Relaxed point defects in InScS2 (R-3m)

Each is one defect in a periodic cell, named by the atoms that it adds and removes. Nearby atoms may have rearranged, and its site needn't be the most stable one. Unless it was free, the lattice is the bulk crystal's, which may come from another functional.

One S vacancy (In12S23Sc12, charge +2), loosely relaxed in r2SCAN:
47
Lattice="-7.5068 2.167 -7.4296 -1.8767 -7.5846 -7.4296 -9.3835 1.0835 7.4296" pbc="T T T"
S -11.189 -4.379 -12.449
Sc -9.38 -3.021 -11.315
S -5.661 -5.439 -9.78
S -7.546 -2.179 -9.772
S -11.21 -2.13 -9.762
In -9.363 -1.117 -7.715
In -14.987 -4.314 -7.55
In -5.71 -1.117 -7.536
In -7.567 2.15 -7.206
In -11.178 -4.336 -7.057
In -7.576 -4.382 -7.016
S -13.098 -3.267 -5.174
S -5.687 -3.288 -5.165
S -11.353 -0.052 -5.184
S -7.521 -6.489 -5.076
S -16.938 -3.275 -5.112
S -9.375 -3.272 -5.083
S -7.507 0.084 -5.034
Sc -9.601 0.956 -3.856
Sc -5.427 0.976 -3.899
Sc -15.04 -2.18 -3.755
Sc -3.753 -2.167 -3.786
Sc -13.106 -5.412 -3.71
Sc -5.591 -5.428 -3.682
Sc -11.287 -2.182 -3.684
Sc -7.495 -2.126 -3.691
Sc -13.168 1.074 -3.673
Sc -9.363 -5.405 -3.592
S -9.405 -1.055 -2.3
S -1.91 -1.091 -2.294
S -5.577 -1.042 -2.344
S -11.249 2.135 -2.287
S -11.291 -4.316 -2.221
S -7.47 -4.306 -2.242
S -13.185 -1.107 -2.237
S -15.025 2.141 -2.214
In -3.783 0.042 -0.306
In -11.179 0.039 -0.238
In -13.205 -3.302 -0.123
In -9.354 -3.228 -0.116
In -5.619 -3.23 -0.058
In -7.479 0.073 0.385
S -11.237 -2.087 2.181
S -13.052 1.062 2.171
S -7.503 -2.124 2.269
S -9.32 1.118 2.327
Sc -9.372 -1.058 3.729

One S vacancy (In12S23Sc12, charge -2), relaxed in r2SCAN:
47
Lattice="-7.5068 2.167 -7.4296 -1.8767 -7.5846 -7.4296 -9.3835 1.0835 7.4296" pbc="T T T"
Sc -9.415 -3.048 -11.257
S -5.695 -5.529 -9.648
S -7.637 -2.168 -9.638
In -11.272 -4.219 -7.739
In -8.133 -4.685 -7.619
In -9.599 -1.289 -7.556
In -3.782 -4.384 -7.476
In -5.689 -1.091 -7.471
In -18.669 -4.267 -7.358
In -14.572 -4.096 -7.3
In -13.225 -1.117 -7.346
S -5.619 -3.241 -5.292
S -7.576 -6.552 -5.075
S -3.677 -6.533 -5.128
S -9.465 -3.287 -5.081
S -11.421 -0.091 -5.12
S -7.493 0.08 -5.136
S -16.949 -3.267 -4.929
S -13.209 -3.223 -4.893
S -15.031 -0.072 -4.888
Sc -5.652 -5.411 -3.865
Sc -7.52 -2.191 -3.868
Sc -3.732 -2.162 -3.869
Sc -9.561 0.981 -3.914
Sc -5.458 0.964 -3.852
Sc -13.081 -5.423 -3.606
Sc -9.351 -5.4 -3.624
Sc -11.281 -2.205 -3.603
Sc -13.181 1.079 -3.596
Sc -15.055 -2.19 -3.479
S -5.594 -1.134 -2.466
S -7.427 -4.289 -2.4
S -3.788 -4.273 -2.449
S -9.34 -1.036 -2.431
S -11.2 2.183 -2.429
S -1.938 -1.118 -2.259
S -11.248 -4.335 -2.158
S -15.012 2.184 -2.158
S -13.13 -1.082 -2.061
In -7.421 -0.043 -0.337
In -4.06 -0.071 -0.135
In -8.934 -2.961 0.137
In -10.746 0.306 0.064
S -11.18 -2.104 2.198
S -13.035 1.102 2.189
S -9.355 1.102 2.434
Sc -9.361 -1.032 3.827

One S vacancy (In12S23Sc12, charge -1, atomic moments summing to 0.4 μB), relaxed in r2SCAN:
47
Lattice="-7.5068 2.167 -7.4296 -1.8767 -7.5846 -7.4296 -9.3835 1.0835 7.4296" pbc="T T T"
Sc -9.397 -3.056 -11.25
S -11.244 -2.122 -9.8
S -5.677 -5.503 -9.684
S -7.606 -2.157 -9.676
In -11.224 -4.278 -7.641
In -7.881 -4.543 -7.504
In -3.855 -4.407 -7.497
In -9.463 -1.133 -7.541
In -5.746 -1.149 -7.478
In -18.674 -4.272 -7.353
In -14.762 -4.23 -7.376
In -13.254 -1.13 -7.375
S -5.611 -3.243 -5.186
S -7.523 -6.525 -5.112
S -3.682 -6.538 -5.07
S -9.414 -3.255 -5.11
S -11.371 -0.063 -5.138
S -7.502 0.082 -5.078
S -16.936 -3.264 -4.985
S -13.194 -3.224 -4.979
S -15.02 -0.059 -4.973
Sc -9.553 0.985 -3.851
Sc -5.636 -5.413 -3.776
Sc -7.502 -2.173 -3.78
Sc -3.736 -2.156 -3.783
Sc -5.46 0.978 -3.84
Sc -13.081 -5.42 -3.675
Sc -9.357 -5.407 -3.688
Sc -15.047 -2.183 -3.552
Sc -11.29 -2.206 -3.646
Sc -13.185 1.083 -3.645
S -9.369 -1.051 -2.356
S -5.583 -1.08 -2.377
S -7.467 -4.309 -2.339
S -1.894 -1.09 -2.278
S -11.224 2.163 -2.347
S -11.251 -4.338 -2.22
S -15.017 2.178 -2.217
S -13.14 -1.078 -2.114
In -7.452 0.026 -0.243
In -3.855 -0.03 -0.108
In -11.026 0.127 -0.02
In -9.134 -3.062 0.083
S -11.215 -2.111 2.207
S -13.057 1.086 2.198
S -9.351 1.106 2.327
Sc -9.359 -1.03 3.756

One In vacancy (In11S24Sc12, charge -1), loosely relaxed in r2SCAN:
47
Lattice="-7.5068 2.167 -7.4296 -1.8767 -7.5846 -7.4296 -9.3835 1.0835 7.4296" pbc="T T T"
Sc -9.39 -3.265 -11.163
S -9.382 -5.418 -9.709
S -5.633 -5.421 -9.719
S -11.257 -2.165 -9.713
S -7.508 -2.169 -9.727
In -15.129 -4.337 -7.431
In -11.263 -4.312 -7.429
In -7.485 -4.322 -7.412
In -13.131 -1.083 -7.429
In -9.305 -0.969 -7.415
S -7.498 -6.501 -5.163
S -3.742 -6.504 -5.172
S -13.126 -3.258 -5.166
S -9.378 -3.251 -5.164
S -16.878 -3.246 -5.163
S -5.618 -3.246 -5.163
S -11.25 0.003 -5.151
S -7.5 0.002 -5.164
Sc -13.119 -5.422 -3.708
Sc -9.375 -5.42 -3.708
Sc -5.605 -5.424 -3.735
Sc -15.01 -2.171 -3.733
Sc -11.258 -2.18 -3.706
Sc -7.5 -2.151 -3.731
Sc -3.736 -2.162 -3.709
Sc -13.151 1.092 -3.707
Sc -9.371 1.091 -3.729
Sc -5.642 1.085 -3.733
S -11.257 -4.339 -2.284
S -7.501 -4.332 -2.292
S -13.136 -1.081 -2.276
S -9.385 -1.079 -2.284
S -5.626 -1.081 -2.285
S -1.876 -1.081 -2.278
S -15.016 2.171 -2.275
S -11.26 2.162 -2.288
In -9.451 -3.365 0.014
In -13.081 -3.344 -0.039
In -11.27 -0.01 -0.007
In -7.493 -0.018 0.009
In -3.626 0.002 -0.01
In -15.06 0.091 0.002
S -11.239 -2.165 2.274
S -7.509 -2.164 2.266
S -13.128 1.089 2.273
S -9.369 1.09 2.262
Sc -9.376 -1.065 3.728

One interstitial S atom (In12S25Sc12, charge -2), relaxed in r2SCAN:
49
Lattice="-7.5068 2.167 -7.4296 -1.8767 -7.5846 -7.4296 -9.3835 1.0835 7.4296" pbc="T T T"
Sc -9.417 -3.251 -11.056
S -5.622 -5.63 -9.719
S -9.484 -5.472 -9.719
S -7.661 -2.051 -9.703
S -11.277 -2.188 -9.533
S -5.322 -3.133 -7.913
In -11.312 -4.405 -7.492
In -7.602 -4.374 -7.425
In -13.26 -1.167 -7.386
In -9.239 -1.046 -7.386
In -15.266 -4.332 -7.225
S -11.216 0.03 -5.348
S -7.434 -6.44 -5.234
S -9.302 -3.195 -5.218
S -3.797 -6.454 -5.055
S -13.24 -3.251 -5.132
S -7.496 -0.062 -5.069
S -16.847 -3.222 -4.917
S -5.622 -3.234 -4.848
Sc -9.379 -5.403 -3.893
Sc -11.233 -2.168 -3.901
Sc -13.118 1.121 -3.917
Sc -13.149 -5.439 -3.798
Sc -9.412 1.071 -3.747
Sc -5.653 -5.401 -3.6
Sc -7.509 -2.184 -3.591
Sc -5.657 1.047 -3.638
Sc -3.792 -2.185 -3.527
Sc -14.995 -2.171 -3.254
S -12.898 -0.923 -2.554
S -11.235 -4.344 -2.511
S -7.61 -4.39 -2.264
S -9.454 -1.083 -2.284
S -11.301 2.129 -2.286
S -1.79 -1.028 -2.233
S -5.661 -1.082 -2.094
In -11.104 -6.407 -0.515
In -11.489 -0.122 -0.306
In -7.598 -0.022 -0.048
In -3.64 0.121 0.05
In -12.646 -3.479 0.171
In -14.935 0.461 0.165
In -9.457 -3.465 0.262
S -9.426 1.058 2.16
S -7.561 -2.248 2.292
S -11.371 -2.158 2.394
S -13.186 0.984 2.395
Sc -9.41 -1.075 3.636
S -7.498 0.036 4.912

One interstitial S atom (In12S25Sc12, charge -1, atomic moments summing to 0.7 μB), relaxed in r2SCAN:
49
Lattice="-7.5068 2.167 -7.4296 -1.8767 -7.5846 -7.4296 -9.3835 1.0835 7.4296" pbc="T T T"
Sc -9.422 -3.271 -11.066
S -5.64 -5.603 -9.711
S -9.472 -5.466 -9.701
S -7.664 -2.089 -9.706
S -11.284 -2.184 -9.554
S -5.246 -3.041 -7.926
In -11.298 -4.401 -7.455
In -7.523 -4.342 -7.42
In -9.288 -1.064 -7.429
In -15.134 -4.298 -7.121
S -11.214 0.029 -5.359
S -7.479 -6.437 -5.224
S -9.314 -3.249 -5.223
S -3.801 -6.453 -5.074
S -13.239 -3.256 -5.129
S -7.487 -0.068 -5.073
S -16.842 -3.223 -4.965
S -5.645 -3.251 -4.881
Sc -11.223 -2.165 -3.909
Sc -13.117 1.118 -3.914
Sc -13.153 -5.436 -3.782
Sc -9.395 -5.417 -3.822
Sc -9.417 1.064 -3.752
Sc -5.672 -5.407 -3.611
Sc -7.525 -2.203 -3.603
Sc -3.803 -2.201 -3.57
Sc -5.665 1.059 -3.637
Sc -14.974 -2.153 -3.292
S -12.871 -0.921 -2.562
S -11.281 -4.317 -2.451
S -15.007 2.152 -2.458
S -9.444 -1.081 -2.314
S -1.827 -1.054 -2.262
S -11.29 2.128 -2.319
S -7.609 -4.391 -2.236
S -5.657 -1.095 -2.122
In -11.145 -6.449 -0.474
In -11.397 -0.069 -0.374
In -5.727 -3.312 -0.034
In -7.587 -0.007 -0.007
In -3.686 0.075 -0.001
In -12.707 -3.539 0.226
In -15.03 0.503 0.242
In -9.41 -3.355 0.33
S -9.423 1.06 2.21
S -7.563 -2.256 2.3
S -11.37 -2.196 2.328
S -13.212 0.995 2.335
Sc -9.404 -1.086 3.651

One interstitial Sc atom (In12S24Sc13, charge +3), loosely relaxed in r2SCAN:
49
Lattice="-7.5068 2.167 -7.4296 -1.8767 -7.5846 -7.4296 -9.3835 1.0835 7.4296" pbc="T T T"
Sc -9.362 -3.29 -11.05
S -5.606 -5.321 -9.671
S -11.285 -2.154 -9.7
S -7.411 -2.191 -9.673
S -9.432 -5.437 -9.633
Sc -5.596 -3.235 -8.188
In -15.002 -4.271 -7.654
In -11.369 -4.322 -7.591
In -9.385 -1.061 -7.422
In -13.089 -1.055 -7.349
In -7.953 -4.586 -6.973
In -3.272 -4.637 -6.896
In -5.651 -0.532 -6.871
S -5.587 -3.234 -5.368
S -7.491 -6.505 -5.157
S -13.101 -3.265 -5.2
S -9.38 -3.23 -5.155
S -3.732 -6.517 -5.081
S -16.96 -3.292 -5.126
S -11.268 -0.006 -5.11
S -7.507 0.024 -5.076
Sc -15.042 -2.185 -3.968
Sc -13.089 -5.397 -3.731
Sc -9.396 -5.423 -3.736
Sc -5.615 -5.428 -3.716
Sc -11.291 -2.18 -3.722
Sc -3.738 -2.16 -3.68
Sc -7.516 -2.146 -3.71
Sc -13.161 1.06 -3.727
Sc -9.421 1.067 -3.655
Sc -5.658 1.128 -3.614
S -11.243 -4.35 -2.303
S -7.498 -4.324 -2.316
S -13.227 -1.13 -2.29
S -9.395 -1.12 -2.263
S -5.635 -1.108 -2.274
S -1.863 -1.075 -2.295
S -15.017 2.192 -2.311
S -11.3 2.185 -2.267
In -9.303 -3.279 -0.194
In -7.545 -0.098 -0.194
In -3.732 -0.011 0.023
In -11.299 -0.015 0.206
S -7.502 -2.136 2.228
S -9.398 1.074 2.25
S -11.234 -2.195 2.349
S -13.154 1.121 2.362
Sc -9.345 -1.059 3.697
In -9.393 1.069 7.029

One interstitial Sc atom (In12S24Sc13, charge +2, atomic moments summing to 0.5 μB), loosely relaxed in r2SCAN:
49
Lattice="-7.5068 2.167 -7.4296 -1.8767 -7.5846 -7.4296 -9.3835 1.0835 7.4296" pbc="T T T"
Sc -9.35 -3.284 -11.041
S -11.275 -2.154 -9.7
S -9.434 -5.441 -9.636
S -5.595 -5.33 -9.636
S -7.415 -2.176 -9.635
Sc -5.551 -3.216 -8.015
In -15.007 -4.259 -7.654
In -11.398 -4.328 -7.562
In -9.345 -1.041 -7.505
In -13.087 -1.048 -7.286
In -7.993 -4.612 -7.016
In -5.73 -0.366 -7.004
S -5.605 -3.245 -5.337
S -7.482 -6.506 -5.176
S -13.13 -3.254 -5.197
S -9.374 -3.224 -5.175
S -16.937 -3.279 -5.108
S -11.27 -0.007 -5.118
S -3.755 -6.52 -5.043
S -7.525 0.01 -5.037
Sc -15.038 -2.182 -3.863
Sc -9.402 -5.427 -3.782
Sc -13.1 -5.395 -3.74
Sc -5.627 -5.402 -3.72
Sc -11.301 -2.177 -3.731
Sc -7.494 -2.169 -3.72
Sc -3.757 -2.166 -3.692
Sc -13.165 1.05 -3.733
Sc -9.431 1.062 -3.648
Sc -5.646 1.131 -3.608
S -11.227 -4.344 -2.386
S -15.002 2.201 -2.381
S -7.524 -4.339 -2.316
S -13.211 -1.124 -2.278
S -9.392 -1.137 -2.27
S -5.632 -1.099 -2.271
S -1.86 -1.07 -2.299
S -11.311 2.192 -2.268
In -11.15 -6.44 -0.194
In -9.307 -3.295 -0.178
In -7.573 -0.131 -0.168
In -3.697 0.012 -0.031
In -11.37 -0.058 0.157
In -12.537 -3.697 0.399
S -7.507 -2.163 2.237
S -9.417 1.061 2.222
S -11.252 -2.206 2.341
S -13.173 1.113 2.342
Sc -9.346 -1.066 3.693

One interstitial In atom (In13S24Sc12, charge +3), loosely relaxed in r2SCAN:
49
Lattice="-7.5068 2.167 -7.4296 -1.8767 -7.5846 -7.4296 -9.3835 1.0835 7.4296" pbc="T T T"
In -9.385 -5.416 -14.51
Sc -9.431 -3.281 -11.025
S -9.401 -5.429 -9.656
S -5.577 -5.348 -9.739
S -7.425 -2.149 -9.738
S -11.269 -2.241 -9.5
In -11.231 -4.394 -7.33
In -7.409 -4.273 -7.261
In -9.289 -1.09 -7.3
In -15.065 -4.434 -7.242
S -11.204 0.032 -5.303
S -13.139 -3.317 -5.241
S -9.319 -3.269 -5.151
S -7.487 -6.437 -5.15
S -3.729 -6.449 -5.097
S -16.93 -3.275 -5.1
S -7.445 -0.012 -5.102
S -5.594 -3.228 -4.926
Sc -15.022 -2.17 -3.873
Sc -11.245 -2.172 -3.91
Sc -13.136 1.098 -3.911
Sc -9.343 1.105 -3.765
Sc -13.101 -5.472 -3.721
Sc -9.377 -5.414 -3.704
Sc -5.616 -5.405 -3.599
Sc -7.49 -2.168 -3.598
Sc -5.677 1.054 -3.598
Sc -3.736 -2.157 -3.271
S -13.124 -1.074 -2.498
S -11.286 -4.267 -2.324
S -9.468 -1.069 -2.31
S -14.972 2.114 -2.321
S -11.299 2.087 -2.309
S -7.547 -4.358 -2.217
S -5.698 -1.051 -2.07
S -1.806 -1.037 -2.128
In -13.12 -3.368 -0.763
In -15.1 0.067 -0.761
In -11.161 0.054 -0.731
In -5.717 -3.303 -0.043
In -7.548 0.053 0.098
In -3.718 0.09 0.129
In -9.503 -3.241 0.189
In -13.157 -1.101 1.002
S -7.567 -2.137 2.188
S -9.38 1.083 2.297
S -11.335 -2.165 2.489
S -13.169 1.012 2.484
Sc -9.414 -1.025 3.712

One interstitial In atom (In13S24Sc12, charge +1), relaxed in r2SCAN:
49
Lattice="-7.5068 2.167 -7.4296 -1.8767 -7.5846 -7.4296 -9.3835 1.0835 7.4296" pbc="T T T"
Sc -9.359 -3.28 -11.025
S -5.573 -5.344 -9.772
S -7.421 -2.149 -9.776
S -9.386 -5.416 -9.588
S -11.221 -2.164 -9.539
In -5.158 -2.981 -7.933
In -15.068 -4.37 -7.603
In -9.245 -1.063 -7.573
In -11.296 -4.372 -7.465
In -13.083 -1.05 -7.341
In -7.636 -4.421 -7.062
In -3.191 -4.959 -7.022
In -5.896 -0.299 -7.009
S -13.155 -3.284 -5.32
S -7.44 -6.441 -5.19
S -9.296 -3.223 -5.202
S -11.202 0.04 -5.207
S -16.982 -3.302 -5.141
S -3.805 -6.496 -4.916
S -5.669 -3.276 -4.878
S -7.53 -0.039 -4.913
Sc -15.059 -2.192 -3.937
Sc -11.253 -2.178 -3.871
Sc -13.15 1.088 -3.86
Sc -13.163 -5.403 -3.826
Sc -9.418 -5.434 -3.846
Sc -3.794 -2.194 -3.585
Sc -9.417 1.066 -3.588
Sc -5.643 1.124 -3.591
Sc -5.648 -5.415 -3.531
Sc -7.513 -2.179 -3.538
S -11.267 -4.349 -2.491
S -13.129 -1.09 -2.546
S -1.819 -1.049 -2.298
S -7.625 -4.397 -2.154
S -9.478 -1.133 -2.213
S -11.352 2.11 -2.21
S -5.612 -1.051 -2.116
In -9.437 -3.272 -0.176
In -3.667 0.09 -0.102
In -7.559 -0.017 -0.047
In -11.456 -0.106 0.101
S -7.541 -2.166 2.113
S -9.45 1.046 2.148
S -11.367 -2.221 2.339
S -13.239 1.012 2.342
Sc -9.383 -1.107 3.603
S -7.524 0.011 4.942
In -9.364 1.084 7.076

One interstitial In atom (In13S24Sc12, charge +2, atomic moments summing to 0.6 μB), relaxed in r2SCAN:
49
Lattice="-7.5068 2.167 -7.4296 -1.8767 -7.5846 -7.4296 -9.3835 1.0835 7.4296" pbc="T T T"
In -9.403 -5.424 -14.512
Sc -9.409 -3.262 -11.019
S -5.57 -5.354 -9.757
S -7.429 -2.137 -9.751
S -9.378 -5.416 -9.63
S -11.263 -2.21 -9.512
In -11.22 -4.355 -7.351
In -15.078 -4.428 -7.258
In -9.313 -1.077 -7.298
In -7.358 -4.251 -7.247
S -13.151 -3.3 -5.261
S -11.191 0.041 -5.296
S -7.464 -6.447 -5.18
S -9.317 -3.239 -5.179
S -16.932 -3.276 -5.103
S -3.73 -6.471 -5.033
S -7.466 0.006 -5.049
S -5.606 -3.237 -4.931
Sc -11.277 -2.154 -3.878
Sc -13.134 1.073 -3.878
Sc -13.113 -5.457 -3.765
Sc -9.375 -5.408 -3.759
Sc -14.995 -2.152 -3.827
Sc -9.35 1.104 -3.705
Sc -5.618 -5.417 -3.594
Sc -7.499 -2.16 -3.599
Sc -5.646 1.063 -3.596
Sc -3.727 -2.149 -3.355
S -13.123 -1.062 -2.484
S -11.264 -4.277 -2.405
S -14.976 2.143 -2.394
S -9.465 -1.092 -2.304
S -11.313 2.101 -2.297
S -7.554 -4.358 -2.234
S -1.809 -1.033 -2.178
S -5.667 -1.056 -2.081
In -11.024 0.133 -0.559
In -15.338 0.289 -0.563
In -13.043 -3.742 -0.537
In -5.718 -3.3 -0.053
In -7.514 0.045 0.08
In -3.719 0.055 0.132
In -9.513 -3.256 0.192
In -13.232 -1.169 0.828
S -7.563 -2.148 2.172
S -9.386 1.08 2.251
S -11.345 -2.169 2.442
S -13.174 0.999 2.429
Sc -9.412 -1.035 3.675

S in place of one Sc atom (In12S25Sc11, charge +1), relaxed in r2SCAN:
48
Lattice="-7.5068 2.167 -7.4296 -1.8767 -7.5846 -7.4296 -9.3835 1.0835 7.4296" pbc="T T T"
Sc -9.37 -3.268 -11.117
S -9.413 -5.435 -9.703
S -5.677 -5.406 -9.657
S -11.283 -2.186 -9.718
S -7.518 -2.182 -9.665
In -15.067 -4.26 -7.742
In -9.428 -1.168 -7.714
In -11.342 -4.336 -7.642
In -7.476 -4.365 -7.537
In -7.509 2.158 -7.365
In -3.633 -4.349 -7.04
S -7.445 -6.57 -5.28
S -5.582 -3.27 -5.196
S -11.26 0.019 -5.156
S -7.494 -0.029 -5.189
S -3.736 -6.487 -5.137
S -9.469 -3.454 -5.083
S -13.158 -3.257 -5.087
S -16.888 -3.233 -5.115
Sc -5.706 -5.409 -3.782
S -9.85 -5.162 -3.839
Sc -11.337 -2.067 -3.772
Sc -9.361 1.039 -3.761
Sc -13.289 -5.395 -3.683
Sc -14.993 -2.187 -3.682
Sc -7.462 -2.189 -3.702
Sc -3.737 -2.141 -3.716
Sc -13.179 1.123 -3.748
Sc -5.638 1.073 -3.724
S -11.151 -4.393 -2.394
S -9.4 -1.115 -2.356
S -7.442 -4.287 -2.28
S -5.651 -1.089 -2.294
S -11.283 2.178 -2.317
S -13.093 -1.061 -2.246
S -1.863 -1.116 -2.236
S -15.012 2.074 -2.168
In -5.7 -3.24 -0.359
In -11.125 -0.005 -0.426
In -14.968 0.019 -0.088
In -7.493 -0.026 0.098
In -3.743 -0.055 0.284
In -9.342 -3.257 0.361
S -11.214 -2.152 2.328
S -7.547 -2.161 2.324
S -13.13 1.074 2.298
S -9.292 1.237 2.422
Sc -9.333 -1.094 3.842

S in place of one Sc atom (In12S25Sc11, charge -1), loosely relaxed in r2SCAN:
48
Lattice="-7.5068 2.167 -7.4296 -1.8767 -7.5846 -7.4296 -9.3835 1.0835 7.4296" pbc="T T T"
Sc -9.354 -3.258 -11.244
S -11.202 -2.167 -9.791
S -7.513 -2.145 -9.829
S -9.393 -5.382 -9.695
S -5.763 -5.423 -9.714
In -11.226 -4.23 -7.74
In -15.069 -4.347 -7.605
In -4.105 -4.272 -7.613
In -9.359 -0.925 -7.352
In -7.411 -4.227 -7.23
S -7.155 -6.679 -5.492
S -16.881 -3.298 -5.19
S -3.699 -6.535 -5.135
S -9.476 -3.366 -4.974
S -13.115 -3.249 -5.044
S -5.72 -3.221 -5.009
S -11.205 -0.133 -4.99
S -7.575 -0.113 -5.02
S -9.645 -5.254 -4.071
Sc -5.613 -5.414 -3.756
Sc -15.048 -2.201 -3.776
Sc -3.73 -2.145 -3.793
Sc -13.12 1.113 -3.789
Sc -5.675 1.047 -3.736
Sc -13.237 -5.358 -3.616
Sc -9.353 1.038 -3.632
Sc -11.357 -2.216 -3.507
Sc -7.479 -2.209 -3.501
S -1.807 -1.138 -2.427
S -15.004 2.084 -2.31
S -11.275 2.186 -2.285
S -5.581 -1.073 -2.209
S -13.192 -1.004 -2.193
S -7.363 -4.354 -2.143
S -9.435 -1.125 -2.132
S -11.659 -4.222 -1.817
In -5.53 -3.262 -0.308
In -15.194 0.035 -0.344
In -11.272 0.057 -0.076
In -9.403 -3.331 -0.016
In -7.419 0.034 0.108
In -3.473 -0.249 0.398
S -11.247 -2.15 2.143
S -7.441 -2.171 2.221
S -13.141 1.097 2.29
S -9.284 1.296 2.331
Sc -9.318 -1.095 3.62
In -9.446 1.007 7.094

S in place of one In atom (In11S25Sc12, charge +1), loosely relaxed in r2SCAN:
48
Lattice="-7.5068 2.167 -7.4296 -1.8767 -7.5846 -7.4296 -9.3835 1.0835 7.4296" pbc="T T T"
Sc -9.374 -3.316 -11.138
S -7.484 -2.188 -9.796
S -5.661 -5.501 -9.729
S -9.384 -5.428 -9.657
S -11.207 -2.178 -9.733
In -13.009 -1.201 -7.633
In -15.444 -4.295 -7.504
In -7.439 -4.262 -7.429
In -11.292 -4.266 -7.287
In -3.87 -4.495 -7.106
In -9.241 -0.99 -7.104
S -7.419 -6.538 -5.19
S -3.751 -6.554 -5.08
S -16.923 -3.333 -5.126
S -13.073 -3.34 -5.075
S -9.382 -3.267 -5.082
S -5.688 -3.287 -5.055
S -11.165 -0.078 -5.058
S -7.591 -0.109 -4.957
Sc -13.246 -5.554 -3.78
Sc -9.297 -5.522 -3.823
Sc -15.039 -2.291 -3.766
Sc -13.035 1.075 -3.761
Sc -5.588 -5.433 -3.658
Sc -11.293 -2.173 -3.656
Sc -3.792 -2.194 -3.704
Sc -5.681 1.025 -3.699
Sc -7.518 -2.256 -3.581
Sc -9.368 1.133 -3.649
S -11.218 -4.486 -2.367
S -1.858 -1.163 -2.351
S -13.225 -1.075 -2.37
S -15.002 2.06 -2.442
S -11.297 2.118 -2.254
S -7.521 -4.44 -2.203
S -5.608 -1.155 -2.193
S -9.449 -1.379 -1.882
S -10.679 -4.881 -0.406
In -15.113 0.011 -0.374
In -3.525 -0.078 -0.254
In -11.541 0.208 -0.014
In -7.37 0.162 0.027
In -9.486 -2.816 0.274
S -7.676 -2.327 1.956
S -11.243 -2.231 2.129
S -9.386 1.052 2.208
S -13.219 1.011 2.302
Sc -9.407 -1.108 3.645

Sc in place of one S atom (In12S23Sc13, charge +1, atomic moments summing to 1.2 μB), loosely relaxed in r2SCAN:
48
Lattice="-7.5068 2.167 -7.4296 -1.8767 -7.5846 -7.4296 -9.3835 1.0835 7.4296" pbc="T T T"
Sc -9.387 -3.145 -11.761
S -11.088 -2.279 -9.988
S -7.669 -2.324 -9.894
S -5.759 -5.513 -9.783
Sc -9.429 -3.948 -8.959
In -3.9 -4.439 -7.637
In -14.854 -4.297 -7.514
In -5.803 -1.215 -7.476
In -9.752 -1.054 -7.392
In -7.593 1.983 -7.449
In -7.554 -4.486 -6.707
In -11.298 -4.288 -6.688
S -16.816 -3.334 -5.351
S -3.8 -6.672 -5.268
S -5.685 -3.354 -5.18
S -7.552 -0.108 -5.173
S -7.538 -6.559 -5.014
S -13.07 -3.296 -5.039
S -14.971 -0.054 -5.012
S -11.294 -0.14 -4.985
S -9.41 -3.345 -4.905
Sc -5.591 1.002 -3.951
Sc -3.715 -2.191 -3.861
Sc -9.409 0.986 -3.787
Sc -13.142 -5.493 -3.66
Sc -5.594 -5.524 -3.712
Sc -15.06 -2.241 -3.708
Sc -7.479 -2.217 -3.668
Sc -13.127 1.009 -3.579
Sc -9.352 -5.49 -3.48
Sc -11.271 -2.214 -3.485
S -5.561 -1.084 -2.471
S -1.92 -1.191 -2.36
S -11.135 2.128 -2.298
S -7.398 -4.377 -2.216
S -9.307 -1.084 -2.213
S -15.014 2.066 -2.152
S -11.319 -4.414 -2.092
S -13.18 -1.159 -2.136
In -7.317 0.375 -0.849
In -3.809 -0.075 -0.065
In -9.143 -3.093 0.021
In -11.091 0.162 0.006
In -5.777 -2.741 0.101
S -11.195 -2 2.01
S -13.111 1.05 2.154
S -9.315 1.118 2.381
Sc -9.372 -1.102 3.687

Sc in place of one S atom (In12S23Sc13, charge +3), loosely relaxed in r2SCAN:
48
Lattice="-7.5068 2.167 -7.4296 -1.8767 -7.5846 -7.4296 -9.3835 1.0835 7.4296" pbc="T T T"
Sc -9.371 -3.17 -11.367
S -11.186 -2.197 -9.8
S -5.763 -5.376 -9.673
S -7.545 -2.302 -9.667
In -8.176 -4.731 -8.616
In -9.381 -1.23 -7.562
In -14.84 -4.306 -7.496
In -3.844 -4.231 -7.437
In -5.591 -1.214 -7.432
In -11.156 -4.213 -6.651
S -7.394 0.002 -5.352
S -3.694 -6.401 -5.35
S -11.389 -0.076 -5.281
S -16.801 -3.197 -5.233
S -5.57 -3.214 -5.175
S -7.524 -6.493 -5.042
S -13.059 -3.293 -5.049
S -9.384 -3.267 -5.039
Sc -9.447 1.047 -4.325
Sc -5.549 1.056 -3.94
Sc -5.544 -5.352 -3.808
Sc -7.409 -2.118 -3.81
Sc -3.744 -2.161 -3.69
Sc -14.972 -2.142 -3.7
Sc -11.246 -2.102 -3.647
Sc -13.074 1.065 -3.649
Sc -13.109 -5.386 -3.504
Sc -9.318 -5.376 -3.507
S -9.262 -0.862 -2.483
S -11.01 2.166 -2.476
S -5.623 -0.998 -2.369
S -7.396 -4.268 -2.29
S -13.113 -1.064 -2.261
S -11.233 -4.238 -2.139
S -1.9 -1.094 -2.13
S -14.918 2.147 -2.138
Sc -8.965 1.32 -1.331
In -5.588 -3.226 -0.333
In -11.162 -6.441 -0.058
In -3.885 0.072 -0.128
In -9.281 -3.115 -0.024
In -11.181 0.048 0.472
In -7.379 0.03 0.805
S -11.15 -2.044 2.28
S -12.982 1.104 2.269
S -7.497 -2.089 2.378
S -9.351 1.101 2.554
Sc -9.342 -1.08 3.931
